Relaxed structures: F-43m HoNiSb(110) on I-42d CuGaSe2(110)

3 cells of HoNiSb(110) on 2 of CuGaSe2(110), with [1-1-2] along [1-10]; the film is strained by +3.0% and +1.6% in the plane and −1.4% along its normal. The learned potential PET-MAD placed the film on the substrate, for up to three pairs of terminations. DFT then relaxed up to 6 Å on each side of the interface, with the rest of the substrate held and the rest of the film rigid, and the same atoms of each slab alone.

The interface (24 Cu, 24 Ga, 30 Ho, 30 Ni, 30 Sb and 48 Se atoms), relaxed in r2SCAN+rVV10:
186
Lattice="4.6083 6.4309 0 -8.9742 6.4309 0 0 0 57.6" pbc="T T F"
Se -3.401 2.473 6.681
Se -5.584 8.904 6.681
Se -7.938 5.701 7.023
Se -1.146 5.7 7.023
Cu -1.494 3.41 7.626
Ga -5.898 6.819 7.601
Ga 0.893 6.819 7.601
Cu -3.676 9.841 7.626
Cu -6.474 9.459 8.823
Cu 0.317 9.459 8.823
Se 0.098 2.423 9.035
Se -4.485 5.522 9.031
Se 2.306 5.522 9.031
Ga -2.25 6.434 9.02
Ga 4.541 6.435 9.02
Se -2.085 8.853 9.035
Ga -1.067 3.226 10.991
Se -7.863 5.647 11.011
Se -1.071 5.647 11.011
Cu -5.586 6.423 10.976
Cu 1.205 6.423 10.976
Se -5.537 8.832 10.966
Se 1.254 8.832 10.966
Ga -3.25 9.657 10.991
Cu 0 0 12.969
Se 0.021 2.399 12.985
Ga -4.487 3.215 12.969
Ga 2.304 3.215 12.969
Se -4.448 5.639 12.954
Se 2.343 5.639 12.954
Cu -2.183 6.431 12.969
Se -2.161 8.83 12.985
Cu -1.091 3.215 14.947
Se -1.07 5.615 14.932
Ga -5.579 6.431 14.947
Ga 1.213 6.431 14.947
Cu -3.274 9.646 14.947
Se -3.253 12.045 14.932
Se -3.356 2.424 14.963
Se -5.539 8.855 14.963
Ga 0 0 16.925
Se 0.039 2.424 16.91
Cu -4.487 3.215 16.925
Cu 2.304 3.215 16.925
Se -4.466 5.615 16.94
Se 2.326 5.615 16.94
Ga -2.183 6.431 16.925
Se -2.144 8.855 16.91
Ga -1.091 3.215 18.903
Se -7.843 5.639 18.918
Se -1.052 5.639 18.918
Cu -5.579 6.431 18.903
Cu 1.213 6.431 18.903
Se -5.557 8.83 18.888
Se 1.234 8.83 18.888
Ga -3.274 9.646 18.903
Cu 0 0 20.881
Se 0.021 2.399 20.896
Ga -4.487 3.215 20.881
Ga 2.304 3.215 20.881
Se -4.448 5.639 20.866
Se 2.343 5.639 20.866
Cu -2.183 6.431 20.881
Se -2.161 8.83 20.896
Se -1.07 5.615 22.844
Se -3.253 12.045 22.844
Se -3.356 2.424 22.874
Cu -1.091 3.215 22.859
Ga -5.579 6.431 22.859
Ga 1.213 6.431 22.859
Se -5.539 8.855 22.874
Cu -3.274 9.646 22.859
Ga -0.006 0.062 24.813
Cu 2.23 3.241 24.767
Se -4.415 5.62 24.797
Se -2.127 8.876 24.785
Se -0.02 2.479 24.871
Cu -4.469 3.215 24.865
Se 2.349 5.631 24.882
Ga -2.11 6.459 24.871
Cu -5.606 6.679 26.614
Ga -3.388 9.641 26.698
Ga -1.228 3.305 26.842
Se -7.805 5.683 26.765
Se -0.849 5.71 26.846
Se 1.165 8.775 26.84
Se -5.702 9.047 26.891
Cu 1.48 6.385 27.054
Se -4.049 5.646 28.204
Cu 4.405 6.529 28.472
Se -2.381 9.062 28.748
Cu -1.911 6.66 28.839
Se -0.336 2.401 28.938
Ga -4.427 3.258 28.976
Ga -5.534 7.53 28.994
Se 2.437 5.472 29.101
Ho -5.055 10.126 30.712
Ho 2.296 7.898 30.802
Ho -3.747 5.747 30.994
Sb -0.699 6.83 31.125
Ni 1.437 5.211 31.249
Ni -6.087 7.462 31.192
Ni 0.07 9.487 31.24
Sb 0.958 2.73 31.339
Sb -6.667 4.846 31.283
Ni -0.825 2.06 33.17
Sb -3.068 3.613 33.238
Sb 2.98 5.787 33.201
Sb -4.544 7.975 33.212
Ni -3.746 10.637 33.196
Ho -0.135 4.758 33.343
Ni -2.318 6.363 33.262
Ho -7.641 6.859 33.337
Ho -1.527 8.969 33.289
Ho -3.825 5.799 35.416
Ho 2.253 7.936 35.411
Ho -5.271 10.094 35.415
Sb 0.681 2.599 35.454
Ni 1.488 5.292 35.46
Sb -0.782 6.891 35.475
Ni -6.039 7.434 35.454
Ni 0.024 9.568 35.462
Sb -2.225 11.154 35.452
Ni -0.834 2.068 37.617
Sb -3.082 3.663 37.615
Ho -0.066 4.728 37.617
Sb 2.981 5.806 37.615
Ni -2.289 6.356 37.617
Ho -7.585 6.872 37.617
Sb -4.537 7.95 37.615
Ho -1.521 9.015 37.617
Ni -3.744 10.643 37.617
Sb 0.677 2.591 39.802
Ni 1.47 5.284 39.803
Ho -3.825 5.8 39.803
Sb -0.778 6.878 39.802
Ni -6.048 7.427 39.803
Ho 2.238 7.944 39.803
Ni 0.015 9.571 39.803
Ho -5.28 10.087 39.803
Sb -2.233 11.165 39.802
Ni -0.834 2.068 41.99
Sb -3.082 3.663 41.988
Ho -0.066 4.728 41.99
Sb 2.981 5.806 41.988
Ni -2.289 6.356 41.99
Ho -7.585 6.872 41.99
Sb -4.537 7.95 41.988
Ho -1.521 9.015 41.99
Ni -3.744 10.643 41.99
Sb 0.677 2.591 44.175
Ni 1.47 5.284 44.176
Ho -3.825 5.8 44.176
Sb -0.778 6.878 44.175
Ni -6.048 7.427 44.176
Ho 2.238 7.944 44.176
Ni 0.015 9.571 44.176
Ho -5.28 10.087 44.176
Sb -2.233 11.165 44.175
Ni -0.834 2.068 46.363
Sb -3.082 3.663 46.361
Ho -0.066 4.728 46.363
Sb 2.981 5.806 46.361
Ni -2.289 6.356 46.363
Ho -7.585 6.872 46.363
Sb -4.537 7.95 46.361
Ho -1.521 9.015 46.363
Ni -3.744 10.643 46.363
Sb 0.683 2.594 48.591
Ni 1.445 5.271 48.577
Ho -3.83 5.795 48.57
Sb -0.772 6.881 48.591
Ni -6.074 7.414 48.577
Ho 2.233 7.939 48.57
Ni -0.01 9.558 48.577
Ho -5.285 10.082 48.57
Sb -2.227 11.168 48.591
Ni -0.896 2.039 50.597
Ni -2.351 6.326 50.597
Ni -3.806 10.613 50.597
Sb -3.021 3.69 50.846
Ho -0.027 4.74 50.783
Sb 3.043 5.834 50.846
Ho -7.546 6.884 50.783
Sb -4.476 7.977 50.846
Ho -1.482 9.028 50.783

The strained slab of F-43m HoNiSb(110) alone (30 Ho, 30 Ni and 30 Sb atoms), relaxed in r2SCAN+rVV10:
90
Lattice="4.6083 6.4309 0 -8.9742 6.4309 0 0 0 33.6" pbc="T T F"
Sb 0.758 2.696 6.924
Sb -0.697 6.983 6.924
Sb -2.152 11.27 6.924
Ho -3.776 5.887 7.025
Ho 2.288 8.03 7.025
Ho -5.231 10.174 7.025
Ni 1.486 5.354 7.203
Ni -6.032 7.498 7.203
Ni 0.032 9.641 7.203
Ni -0.862 2.124 9.163
Sb -3.026 3.752 9.156
Ho -0.035 4.807 9.158
Sb 3.037 5.896 9.156
Ni -2.317 6.411 9.163
Ho -7.554 6.95 9.158
Sb -4.482 8.04 9.156
Ho -1.49 9.094 9.158
Ni -3.773 10.699 9.163
Sb 0.709 2.672 11.347
Ho -3.796 5.881 11.346
Sb -0.746 6.96 11.347
Ho 2.268 8.024 11.346
Ho -5.251 10.168 11.346
Sb -2.201 11.247 11.347
Ni 1.519 5.372 11.355
Ni -6 7.515 11.355
Ni 0.063 9.659 11.355
Ni -0.794 2.153 13.525
Sb -3.042 3.748 13.524
Ho -0.026 4.813 13.525
Sb 3.021 5.891 13.524
Ni -2.249 6.44 13.525
Ho -7.545 6.957 13.525
Sb -4.497 8.035 13.524
Ho -1.481 9.1 13.525
Ni -3.704 10.728 13.525
Sb 0.717 2.676 15.71
Ni 1.51 5.369 15.711
Ho -3.785 5.885 15.711
Sb -0.738 6.963 15.71
Ni -6.008 7.512 15.711
Ho 2.278 8.028 15.711
Ni 0.055 9.656 15.711
Ho -5.241 10.172 15.711
Sb -2.193 11.25 15.71
Ni -0.794 2.153 17.898
Sb -3.042 3.748 17.897
Ho -0.026 4.813 17.898
Sb 3.021 5.891 17.897
Ni -2.249 6.44 17.898
Ho -7.545 6.957 17.898
Sb -4.497 8.035 17.897
Ho -1.481 9.1 17.898
Ni -3.704 10.728 17.898
Sb 0.717 2.676 20.083
Ni 1.51 5.369 20.085
Ho -3.785 5.885 20.084
Sb -0.738 6.963 20.083
Ni -6.008 7.512 20.085
Ho 2.278 8.028 20.084
Ni 0.055 9.656 20.085
Ho -5.241 10.172 20.084
Sb -2.193 11.25 20.083
Ni -0.794 2.153 22.271
Sb -3.042 3.748 22.27
Ho -0.026 4.813 22.271
Sb 3.021 5.891 22.27
Ni -2.249 6.44 22.271
Ho -7.545 6.957 22.271
Sb -4.497 8.035 22.27
Ho -1.481 9.1 22.271
Ni -3.704 10.728 22.271
Sb 0.723 2.679 24.499
Ni 1.485 5.356 24.485
Ho -3.79 5.88 24.479
Sb -0.732 6.966 24.499
Ni -6.034 7.499 24.485
Ho 2.273 8.024 24.479
Ni 0.03 9.643 24.485
Ho -5.245 10.167 24.479
Sb -2.187 11.253 24.499
Ni -0.856 2.124 26.505
Ni -2.311 6.411 26.505
Ni -3.766 10.698 26.505
Ho 0.013 4.825 26.691
Ho -7.506 6.969 26.691
Ho -1.442 9.113 26.691
Sb -2.981 3.775 26.755
Sb 3.083 5.919 26.755
Sb -4.436 8.062 26.755
